Relaxed structures from a DFT study of interstitial O near the interface of amorphous Al2O3 on amorphous InGaZnO4

They can include metastable forms and reference structures, such as a clean host or a free molecule. Learned potentials proposed many of the starting structures, and made any amorphous part.

A periodic cell (Al52Ga20In20O159Zn20, charge -2), relaxed in r2SCAN:
271
Lattice="11 0 0 0 11 0 0 0 25.6374" pbc="T T T"
O 7.583 9.472 0.231
Ga 8.302 3.763 0.311
O 0.283 9.919 0.25
In 2.571 3.959 0.476
Zn 6.918 0.237 0.649
Zn 3.548 0.545 0.681
O 5.732 7.189 0.681
Ga 5.702 5.3 1.087
O 8.972 5.339 1.099
In 3.592 7.515 1.077
O 1.396 7.719 1.123
In 9.423 9.088 1.066
O 5.849 3.222 1.173
In 10.953 6.145 1.155
O 3.844 5.393 1.294
O 3.08 2.217 1.615
O 9.09 2.674 1.599
Zn 10.996 2.896 1.633
O 3.374 9.79 1.56
O 0.406 0.976 1.739
Zn 1.498 9.644 1.834
O 0.939 4.478 2.163
O 5.829 0.283 2.316
O 9.688 7.537 2.54
O 8.848 10.571 2.506
Ga 5.853 2.106 2.571
O 6.419 5.54 2.871
Zn 8.476 5.81 2.976
Ga 10.418 0.296 3.123
O 4.34 7.69 3.084
Ga 2.886 2.041 3.418
In 4.337 9.874 3.448
Zn 8.899 2.858 3.517
O 0.459 9.726 3.495
O 1.123 6.72 3.687
O 7.215 2.053 3.803
O 4.64 2.682 3.871
Zn 5.043 4.687 4.018
Ga 1.376 4.872 3.951
Ga 10.8 7.974 3.966
O 2.944 0.348 4.055
In 7.458 10.91 4.171
O 1.652 3 4.329
O 9.38 4.539 4.256
Zn 2.933 7.123 4.301
In 6.087 7.32 4.299
O 6.096 9.379 4.405
O 10.127 1.455 4.516
O 3.244 5.183 4.553
O 7.985 6.897 5.005
Zn 1.682 10.223 5.021
O 3.034 8.857 5.114
Ga 5.722 2.404 5.515
O 6.236 4.194 5.545
Zn 0.125 2.935 5.645
O 8.822 10.075 5.559
O 10.735 8.117 5.758
O 6.575 0.858 5.909
O 0.863 4.894 5.853
In 8.323 4.991 5.979
O 5.1 6.829 6.12
In 2.793 4.06 6.374
O 4.12 2.344 6.532
In 9.812 0.521 6.634
Zn 0.351 6.515 6.739
In 8.764 8.241 6.666
O 0.874 10.746 6.701
In 3.953 8.338 6.937
O 9.713 2.616 7.033
O 1.476 2.53 7.146
Zn 2.704 0.953 7.181
O 4.153 10.459 7.284
Zn 5.706 5.442 7.421
O 9.479 6.266 7.35
O 1.844 7.629 7.551
In 6.376 10.858 7.686
O 7.487 4.526 7.838
O 7.037 8.815 7.761
Ga 0.854 9.22 7.79
O 4.029 4.547 7.981
O 8.416 0.401 8.252
O 10.16 8.881 8.45
O 6.12 1.959 8.517
In 8.121 2.622 8.527
Ga 4.447 2.754 8.474
In 0.288 2.95 8.837
O 4.25 8.386 9.028
O 3.365 1.288 9.124
Zn 8.666 5.62 9.061
O 2.016 9.755 9.202
Ga 3.864 10.324 9.193
O 5.994 6.136 9.322
O 10.828 1.051 9.501
Zn 2.344 7.584 9.549
O 9.526 3.88 9.642
In 6.352 8.198 9.631
O 5.673 10.531 9.772
O 1.752 3.843 9.961
Ga 10.203 8.001 10.164
In 9.173 10.982 10.225
O 4.638 3.411 10.321
O 0.59 6.823 10.29
O 8.492 7.174 10.289
Zn 1.235 0.046 10.38
Ga 4.755 5.277 10.375
Zn 6.032 1.427 10.496
O 7.978 1.734 10.581
O 3.276 6.401 10.761
Ga 2.955 2.83 11.027
O 10.805 9.629 10.99
O 2.127 1.278 11.565
In 1.294 5.232 11.552
In 9.174 2.993 11.676
O 5.937 8.542 11.727
O 3.384 9.345 11.771
O 8.494 9.863 11.878
Zn 7.452 6.293 11.988
Ga 4.317 7.502 11.991
O 5.45 5.905 12.053
O 5.131 1.262 12.179
O 0.009 3.505 12.301
Zn 4.904 10.382 12.278
O 2.896 4.064 12.425
O 8.145 4.593 12.461
O 10.266 0.822 12.723
Ga 10.285 9.852 12.841
Ga 1.036 1.369 13.013
Ga 7.284 9.11 13.013
O 0.598 8.421 13.337
Ga 2.36 9.11 13.319
Zn 4.329 4.795 13.446
O 8.032 7.513 13.428
O 0.539 5.612 13.518
O 3.321 7.375 13.489
Ga 5.937 1.919 13.666
O 7.811 2.124 13.682
O 5.855 3.719 13.945
O 6.217 10.273 13.95
O 1.558 10.783 13.877
Al 0.044 4.008 14.104
Al 7.685 4.006 14.074
O 0.938 2.49 14.385
Al 0.606 7.046 14.481
O 9.467 10.023 14.515
In 9.301 1.148 14.848
O 9.397 3.738 14.834
O 7.358 5.474 15.099
Al 8.355 6.938 15.073
O 3.111 9.238 15.114
O 4.038 5.615 15.3
O 10.092 7.294 15.329
Al 3.678 7.492 15.33
O 5.291 1.407 15.367
O 5.582 7.507 15.459
O 1.907 6.785 15.623
Al 1.919 10.426 15.633
Al 6.16 10.867 15.636
O 3.028 3.382 15.858
Al 5.721 5.736 15.927
Al 9.787 8.983 15.916
O 0.63 4.287 16.006
Al 2.391 5.066 16.047
Al 1.383 2.527 16.121
O 7.784 0.323 16.208
O 8.091 8.351 16.185
O 2.189 0.979 16.316
O 0.412 9.653 16.344
Al 4.58 2.751 16.402
O 10.507 1.909 16.526
Al 9.757 3.647 16.703
O 5.697 4.095 16.785
O 5.487 9.75 16.805
Al 6.479 8.174 16.911
O 8.014 2.829 17.218
O 8.941 5.127 17.319
O 3.813 7.654 17.331
O 6.567 6.345 17.484
Al 7.287 4.437 17.579
O 2.673 10.154 17.717
Al 7.848 1.182 17.759
O 2.418 5.226 17.829
Al 4.134 9.288 17.828
O 4.266 1.905 17.917
Al 2.606 1.039 18.138
O 1.533 2.578 18.066
Al 0.907 9.579 18.069
Al 2.631 6.87 18.366
O 10.354 3.516 18.531
Al 10.854 1.79 18.619
O 1.287 7.955 18.587
O 10.135 9.113 18.601
O 6.46 0.543 18.659
Al 1.121 4.294 18.69
O 6.746 8.515 18.699
O 0.817 0.201 18.83
O 9.271 0.842 18.76
O 0.125 5.753 19.052
Al 9.412 5.055 19.171
Al 7.181 6.785 19.151
Al 10.62 7.459 19.319
O 7.411 4.717 19.365
O 8.904 6.842 19.431
Al 5.088 1.515 19.464
O 4.525 9.338 19.627
Al 9.437 10.334 19.662
Al 6.359 9.971 19.76
O 3.297 0.889 19.895
O 3.414 6.731 19.952
O 0.434 1.912 20.449
O 1.917 4.197 20.352
O 5.925 6.404 20.38
O 5.936 2.791 20.479
O 7.953 10.192 20.522
Al 0.948 0.201 20.713
Al 4.812 7.764 20.729
Al 6.152 4.627 20.762
O 5.528 0.344 20.881
O 9.721 4.687 20.939
O 2.043 9.759 20.868
Al 3.737 10.474 20.936
Al 2.932 5.465 21.069
O 0.047 7.531 21.052
O 10.403 10.404 21.099
Al 1.297 2.978 21.481
O 6.162 8.78 21.479
O 4.366 4.589 21.662
Al 6.57 1.646 21.81
Al 0.002 5.788 21.755
Al 1.632 8.169 21.777
O 3.587 8.215 22.016
O 1.774 6.27 22.13
Al 7.563 9.606 22.133
O 8.241 2.324 22.253
O 7.162 4.84 22.312
Al 8.84 4.172 22.374
O 0.982 0.476 22.543
O 2.693 2.443 22.514
O 0.424 3.957 22.625
O 3.847 10.909 22.766
Al 4.143 3.364 22.913
Al 10.588 10.247 22.874
O 6.968 0.094 23.012
O 9.039 9.08 22.997
O 5.601 2.382 23.137
O 9.783 5.93 23.095
Al 2.457 0.843 23.31
O 0.756 8.874 23.291
Al 4.144 7.91 23.636
Al 6.575 5.755 23.711
O 5.022 6.441 23.663
Al 5.333 10.822 23.736
Al 9.282 7.46 23.753
Al 8.688 1.717 23.873
O 9.983 0.528 24.202
O 9.297 3.535 24.203
O 7.582 7.16 24.192
Al 0.085 3.945 24.312
O 5.358 9.122 24.267
O 4.064 3.485 24.682
O 2.827 8.05 24.766
O 2.14 0.537 24.975
Al 5.708 2.642 25.022
Al 1.045 8.402 25.015
O 6.703 4.609 25.105
O 5.182 0.808 25.221
O 7.492 1.942 25.184
O 0.989 5.154 25.2
O 10.264 7.67 25.229
Al 6.565 8.214 25.203
O 0.573 2.585 25.334
Al 0.434 0.751 25.507

A periodic cell (Al52Ga20In20O159Zn20), relaxed in r2SCAN:
271
Lattice="11 0 0 0 11 0 0 0 25.6374" pbc="T T T"
O 7.586 9.485 0.221
O 0.293 9.925 0.235
Ga 8.306 3.762 0.321
In 2.578 3.958 0.497
Zn 6.978 0.262 0.697
Zn 3.567 0.551 0.684
O 5.715 7.186 0.658
Ga 5.701 5.304 1.09
O 8.978 5.343 1.086
In 3.586 7.517 1.086
O 1.401 7.731 1.131
In 9.427 9.101 1.051
O 5.866 3.239 1.186
In 10.963 6.151 1.177
O 3.846 5.391 1.322
O 3.096 2.215 1.634
O 9.09 2.679 1.62
Zn 10.995 2.894 1.644
O 3.375 9.809 1.58
O 0.419 0.976 1.74
Zn 1.494 9.666 1.826
O 0.943 4.47 2.179
O 5.853 0.312 2.354
O 8.806 10.628 2.434
O 9.652 7.548 2.527
Ga 5.836 2.14 2.595
O 6.404 5.562 2.88
Zn 8.449 5.829 2.944
Ga 10.377 0.31 3.092
O 4.31 7.696 3.097
Ga 2.862 2.034 3.429
Zn 8.886 2.893 3.531
O 0.418 9.735 3.469
In 4.314 9.878 3.473
O 1.077 6.715 3.675
O 7.189 2.119 3.851
O 4.607 2.705 3.893
Ga 10.759 7.983 3.949
Zn 5.001 4.712 3.99
Ga 1.355 4.874 3.97
O 2.949 0.357 4.112
In 7.39 10.94 4.124
O 9.355 4.589 4.251
Zn 2.884 7.13 4.282
In 6.041 7.329 4.335
O 1.651 3.008 4.358
O 6.064 9.382 4.421
O 10.131 1.48 4.489
O 3.219 5.197 4.585
O 7.941 6.942 5.04
Zn 1.646 10.188 4.981
O 2.983 8.825 5.16
O 8.803 10.092 5.42
Ga 5.69 2.435 5.515
O 6.162 4.241 5.571
Zn 0.153 2.94 5.66
O 10.711 8.143 5.738
O 6.436 0.835 5.877
O 0.857 4.921 5.884
In 8.304 5.047 5.965
O 5.038 6.826 6.154
In 2.8 4.092 6.41
In 9.823 0.506 6.507
O 4.124 2.37 6.626
In 8.734 8.321 6.636
Zn 0.298 6.549 6.718
O 0.956 10.823 6.669
O 9.757 2.63 7.028
In 3.835 8.266 6.999
Zn 2.71 0.928 7.109
O 1.518 2.581 7.191
Zn 5.68 5.389 7.365
O 9.44 6.336 7.374
O 4.123 10.375 7.356
O 1.696 7.675 7.657
In 6.285 10.831 7.651
O 7.476 4.492 7.807
O 7.03 8.844 7.803
Ga 0.787 9.325 7.806
O 8.322 0.519 8.028
O 3.986 4.541 8.116
O 10.011 9.381 8.199
In 8.074 2.596 8.482
Ga 4.365 2.675 8.583
O 6.053 1.902 8.653
In 0.225 3.053 8.768
Zn 8.666 5.576 9.016
O 3.276 1.138 9.131
O 4.165 8.31 9.105
O 5.867 6.109 9.256
O 1.885 9.732 9.331
Ga 3.829 10.194 9.267
O 10.913 1.149 9.509
In 6.285 8.134 9.621
O 9.436 3.824 9.661
Zn 1.998 7.661 9.667
In 9.367 10.821 9.73
O 5.666 10.383 9.86
O 1.653 3.856 10.038
Zn 1.562 0.477 10.119
Ga 4.466 5.273 10.1
O 8.215 7.012 10.292
O 4.475 3.401 10.383
Zn 6.161 1.255 10.534
O 8.118 1.419 10.545
O 0.28 6.823 10.51
O 3.034 6.399 10.705
Ga 9.792 7.741 10.976
O 10.222 9.554 11.126
Ga 2.865 2.959 11.206
In 1.138 5.222 11.6
O 2.186 1.341 11.694
In 9.154 2.795 11.666
O 3.412 9.358 11.746
Zn 7.199 6.011 11.781
O 5.252 5.827 11.889
Ga 4.169 7.464 11.861
O 5.891 8.392 11.943
O 5.255 1.183 12.205
Zn 5.101 10.278 12.226
O 10.941 3.431 12.342
O 8.133 4.485 12.381
O 2.753 4.16 12.585
O 8.912 8.27 12.601
O 10.224 0.707 12.869
Ga 0.993 1.307 13.061
Ga 10.313 9.749 13.066
Ga 2.431 9.15 13.324
Zn 4.323 4.834 13.399
O 8.094 7.343 13.401
O 0.674 8.399 13.372
O 3.352 7.384 13.478
O 0.412 5.608 13.556
Ga 5.95 1.976 13.665
O 7.827 2.123 13.715
Ga 6.558 8.357 13.769
O 5.877 3.785 13.948
O 1.584 10.756 13.925
Al 7.74 4.02 14.043
Al 0.034 3.968 14.113
O 6.258 10.132 14.051
O 0.935 2.463 14.413
Al 0.63 7.023 14.516
O 9.514 9.984 14.714
In 9.301 1.091 14.901
O 9.402 3.75 14.874
O 7.432 5.514 15.063
O 3.184 9.236 15.121
O 4.117 5.659 15.32
Al 3.651 7.482 15.313
O 5.713 7.563 15.271
O 5.304 1.416 15.351
O 10.23 7.221 15.546
O 1.961 6.749 15.611
Al 1.987 10.413 15.68
Al 6.169 10.888 15.656
O 3.059 3.389 15.847
Al 5.799 5.67 15.857
O 0.649 4.271 16.044
Al 8.679 6.459 15.964
Al 1.411 2.515 16.133
Al 2.433 5.05 16.061
Al 9.864 8.925 16.07
O 7.774 0.336 16.248
O 2.241 0.985 16.34
Al 4.585 2.727 16.41
O 8.21 8.183 16.373
O 0.52 9.607 16.384
O 10.531 1.881 16.553
Al 9.8 3.583 16.706
O 5.735 4.066 16.77
O 5.548 9.713 16.803
Al 6.543 8.186 16.954
O 8.927 5.164 17.186
O 8.069 2.817 17.27
O 3.919 7.64 17.29
O 6.6 6.354 17.41
Al 7.269 4.346 17.622
O 2.745 10.151 17.718
Al 7.868 1.158 17.807
O 2.483 5.226 17.835
O 4.293 1.913 17.937
Al 4.199 9.28 17.851
O 1.542 2.594 18.077
Al 0.997 9.574 18.103
Al 2.632 1.042 18.17
Al 2.728 6.867 18.367
O 10.317 3.528 18.52
Al 10.872 1.79 18.639
O 1.374 7.941 18.598
O 10.189 9.094 18.569
O 6.468 0.519 18.672
Al 1.152 4.312 18.671
O 6.755 8.486 18.729
O 0.871 0.21 18.831
O 9.306 0.814 18.773
O 0.116 5.752 18.925
Al 9.453 5.05 19.244
Al 7.204 6.772 19.169
O 7.476 4.734 19.344
Al 10.688 7.441 19.303
O 8.939 6.832 19.369
Al 5.108 1.501 19.491
O 4.555 9.327 19.64
Al 9.473 10.3 19.667
Al 6.379 9.956 19.808
O 3.329 0.882 19.912
O 3.47 6.723 19.963
O 1.891 4.242 20.358
O 5.954 6.378 20.372
O 0.446 1.924 20.45
O 5.99 2.791 20.465
O 7.99 10.172 20.527
Al 0.976 0.208 20.724
Al 6.158 4.613 20.802
Al 4.852 7.754 20.759
O 5.559 0.34 20.899
O 2.059 9.757 20.854
O 9.775 4.702 20.968
O 0.1 7.481 21.031
Al 3.756 10.454 20.967
Al 2.958 5.469 21.085
O 10.445 10.379 21.093
Al 1.305 2.995 21.489
O 6.207 8.769 21.473
O 4.386 4.564 21.649
Al 6.601 1.647 21.831
Al 0.062 5.782 21.834
Al 1.662 8.178 21.786
O 3.618 8.26 22.012
O 1.834 6.289 22.169
Al 7.593 9.61 22.154
O 8.267 2.336 22.259
O 7.191 4.851 22.313
Al 8.869 4.188 22.407
O 1.005 0.481 22.539
O 2.703 2.455 22.508
O 0.462 3.987 22.65
O 3.869 10.926 22.779
Al 4.153 3.364 22.93
Al 10.612 10.249 22.882
O 6.991 0.099 23.02
O 9.068 9.079 23.003
O 5.618 2.392 23.139
O 9.795 5.937 23.114
Al 2.476 0.857 23.317
O 0.776 8.871 23.284
O 5.03 6.444 23.593
Al 4.154 7.917 23.64
Al 6.582 5.763 23.716
Al 9.286 7.464 23.776
Al 5.354 10.834 23.761
Al 8.712 1.726 23.882
O 10.006 0.537 24.195
O 9.32 3.543 24.207
O 7.585 7.169 24.197
Al 0.104 3.952 24.34
O 5.369 9.126 24.261
O 4.072 3.483 24.695
O 2.838 8.049 24.769
O 2.158 0.548 24.978
Al 5.725 2.651 25.035
Al 1.056 8.402 25.018
O 6.701 4.61 25.1
O 5.212 0.819 25.244
O 7.515 1.959 25.192
O 1.004 5.165 25.22
O 10.278 7.673 25.236
Al 6.569 8.227 25.211
O 0.59 2.59 25.346
Al 0.452 0.757 25.51

A periodic cell (Al52Ga20In20O159Zn20), relaxed in r2SCAN:
271
Lattice="11 0 0 0 11 0 0 0 25.6374" pbc="T T T"
O 7.575 9.481 0.225
O 0.275 9.914 0.247
Ga 8.293 3.756 0.323
In 2.568 3.948 0.499
Zn 6.931 0.251 0.665
Zn 3.545 0.534 0.674
O 5.707 7.192 0.668
Ga 5.691 5.304 1.086
O 8.964 5.331 1.107
In 3.575 7.511 1.081
O 1.385 7.714 1.132
In 9.409 9.082 1.065
O 5.849 3.224 1.179
In 10.946 6.139 1.168
O 3.836 5.387 1.313
O 3.084 2.197 1.636
O 9.078 2.662 1.615
Zn 10.983 2.889 1.646
O 3.346 9.803 1.588
O 0.405 0.967 1.747
Zn 1.469 9.633 1.846
O 0.929 4.47 2.179
O 5.826 0.276 2.34
O 9.653 7.535 2.547
O 8.811 10.583 2.485
Ga 5.807 2.104 2.572
O 6.397 5.548 2.873
Zn 8.454 5.804 2.973
Ga 10.385 0.29 3.105
O 4.303 7.691 3.092
Ga 2.854 2.013 3.433
Zn 8.857 2.862 3.52
O 0.417 9.716 3.509
In 4.288 9.869 3.481
O 1.067 6.71 3.717
O 7.165 2.068 3.827
O 4.605 2.669 3.891
Zn 5.004 4.678 3.991
Ga 1.346 4.865 3.973
Ga 10.745 7.97 3.986
O 2.915 0.345 4.146
In 7.4 10.902 4.144
O 1.635 2.995 4.346
O 9.359 4.535 4.269
Zn 2.889 7.109 4.287
In 6.042 7.311 4.299
O 10.105 1.449 4.505
O 6.042 9.375 4.452
O 3.216 5.174 4.564
O 7.938 6.881 5.014
Zn 1.622 10.177 5.048
O 2.98 8.825 5.141
Ga 5.74 2.399 5.502
O 6.193 4.209 5.539
O 8.777 10.041 5.507
Zn 0.125 2.928 5.646
O 10.665 8.103 5.788
O 0.857 4.885 5.901
O 6.614 0.871 5.951
In 8.287 4.975 5.98
O 5.069 6.813 6.13
In 2.802 4.022 6.372
In 9.782 0.518 6.524
O 4.16 2.306 6.577
In 8.68 8.217 6.62
Zn 0.302 6.512 6.749
O 0.832 10.719 6.737
O 9.733 2.609 7.038
In 3.892 8.281 6.951
Zn 2.762 0.909 7.102
O 1.507 2.482 7.142
O 4.159 10.389 7.317
Zn 5.66 5.386 7.385
O 9.415 6.279 7.4
O 1.76 7.659 7.618
In 6.379 10.807 7.686
O 7.44 4.419 7.816
O 7.044 8.79 7.819
Ga 0.814 9.264 7.903
O 4.007 4.494 8.009
O 8.453 0.388 8.186
In 8.098 2.541 8.529
Ga 4.436 2.707 8.529
O 6.091 1.856 8.629
O 10.13 9.014 8.649
In 0.258 2.997 8.765
Zn 8.546 5.512 9.047
O 3.344 1.171 9.135
O 4.213 8.319 9.06
Ga 3.891 10.218 9.223
O 5.954 6.103 9.274
O 1.972 9.747 9.338
O 10.95 1.075 9.515
O 9.481 3.804 9.648
Zn 2.287 7.606 9.59
In 6.323 8.137 9.687
O 5.705 10.39 9.827
O 1.754 3.782 9.961
Zn 1.643 0.486 10.111
In 9.356 10.934 10.071
Ga 10.019 7.892 10.178
O 8.35 7.054 10.265
O 4.613 3.4 10.354
Ga 4.751 5.266 10.37
O 0.525 6.903 10.38
Zn 6.11 1.276 10.563
O 8.059 1.537 10.588
O 3.234 6.376 10.751
Ga 2.977 2.907 11.162
O 9.8 9.358 11.353
In 1.287 5.235 11.457
O 2.177 1.358 11.693
In 9.22 2.884 11.712
O 3.365 9.324 11.825
O 5.468 5.931 12.034
Zn 7.602 6.29 12.03
Ga 4.239 7.501 11.974
O 5.901 8.494 11.956
O 5.138 1.236 12.21
O 10.979 3.746 12.289
O 8.101 4.51 12.408
Zn 4.966 10.327 12.38
O 2.916 4.171 12.468
O 10.105 1.083 12.7
Ga 0.927 1.252 13.021
Ga 9.808 8.959 13.179
O 8.304 7.781 13.255
Ga 2.268 9.063 13.33
Zn 4.344 4.919 13.432
O 3.292 7.336 13.513
O 0.528 8.246 13.514
O 1.057 5.594 13.612
Ga 5.865 2.042 13.663
O 7.708 2.139 13.688
O 10.546 5.779 13.835
Ga 6.683 8.456 13.778
O 1.525 10.732 13.868
O 5.853 3.851 14.055
Al 0.02 3.994 14.107
Al 7.73 4.014 14.06
O 6.216 10.205 14.052
O 0.935 2.475 14.343
O 9.507 9.983 14.659
In 9.281 1.124 14.756
Al 0.543 6.986 14.792
O 9.38 3.566 14.868
O 7.519 5.569 15.036
O 3.109 9.236 15.102
O 5.723 7.597 15.209
Al 3.643 7.513 15.329
O 5.284 1.459 15.361
O 4.12 5.699 15.354
Al 1.945 10.467 15.603
Al 6.169 10.948 15.656
O 3.056 3.412 15.82
Al 5.846 5.674 15.779
O 1.966 6.796 15.786
O 10.22 7.329 15.898
O 0.636 4.285 16.005
Al 1.4 2.519 16.08
Al 2.449 5.06 16.078
Al 8.61 6.549 16.131
O 7.805 0.349 16.212
Al 9.807 9.068 16.212
O 2.273 1.009 16.298
O 8.119 8.322 16.325
Al 4.586 2.776 16.401
O 0.496 9.735 16.372
O 10.562 1.861 16.552
Al 9.787 3.536 16.694
O 5.744 4.112 16.771
O 5.511 9.77 16.781
Al 6.469 8.23 16.917
O 8.928 5.125 17.192
O 8.06 2.806 17.286
O 6.692 6.397 17.332
O 3.971 7.677 17.302
Al 7.27 4.329 17.628
O 2.754 10.197 17.736
Al 7.877 1.146 17.785
O 4.307 1.961 17.929
O 2.503 5.212 17.853
Al 4.197 9.325 17.862
Al 2.652 1.077 18.14
O 1.554 2.601 18.055
Al 1.02 9.62 18.061
Al 2.715 6.886 18.317
O 10.328 3.527 18.508
O 10.145 9.124 18.462
Al 10.879 1.787 18.6
O 1.363 7.979 18.552
O 6.467 0.525 18.653
Al 1.154 4.306 18.665
O 6.701 8.499 18.706
O 0.86 0.216 18.834
O 9.304 0.818 18.762
O 0.125 5.762 18.895
Al 7.19 6.794 19.139
Al 9.457 5.063 19.192
Al 10.69 7.458 19.229
O 7.455 4.771 19.332
O 8.937 6.859 19.277
Al 5.118 1.532 19.475
Al 9.471 10.303 19.639
O 4.542 9.362 19.651
Al 6.369 9.972 19.797
O 3.34 0.923 19.893
O 3.438 6.752 19.937
O 5.935 6.403 20.347
O 0.436 1.93 20.436
O 1.872 4.247 20.358
O 5.993 2.819 20.457
O 7.989 10.153 20.503
Al 0.96 0.217 20.711
Al 4.826 7.776 20.742
Al 6.149 4.641 20.792
O 5.567 0.37 20.888
O 9.749 4.743 20.929
O 2.066 9.783 20.856
Al 3.751 10.505 20.945
O 0.09 7.512 20.97
Al 2.937 5.49 21.059
O 10.44 10.361 21.069
Al 1.277 3.003 21.483
O 6.185 8.786 21.471
O 4.367 4.588 21.64
Al 6.596 1.674 21.825
Al 0.03 5.816 21.786
Al 1.651 8.19 21.763
O 3.596 8.23 22.015
O 1.793 6.292 22.144
Al 7.582 9.62 22.139
O 8.266 2.352 22.256
O 7.187 4.866 22.305
Al 8.88 4.209 22.39
O 0.982 0.487 22.53
O 2.675 2.472 22.513
O 0.388 3.97 22.632
O 3.857 10.943 22.76
Al 4.133 3.382 22.921
Al 10.598 10.249 22.866
O 6.981 0.109 23.009
O 9.052 9.088 22.994
O 5.605 2.414 23.129
O 9.776 5.96 23.08
Al 2.454 0.863 23.308
O 0.757 8.866 23.274
O 5.022 6.44 23.622
Al 4.139 7.909 23.639
Al 6.578 5.762 23.718
Al 5.341 10.832 23.739
Al 9.271 7.474 23.769
Al 8.704 1.735 23.879
O 9.993 0.536 24.192
O 9.303 3.555 24.22
O 7.575 7.171 24.2
Al 0.093 3.936 24.335
O 5.354 9.128 24.256
O 4.055 3.484 24.69
O 2.823 8.05 24.77
O 2.138 0.533 24.968
Al 5.709 2.653 25.024
Al 1.04 8.399 25.013
O 6.691 4.611 25.105
O 5.189 0.816 25.225
O 7.497 1.954 25.184
O 0.991 5.152 25.212
O 10.262 7.667 25.234
Al 6.553 8.226 25.208
O 0.578 2.578 25.35
Al 0.435 0.744 25.511
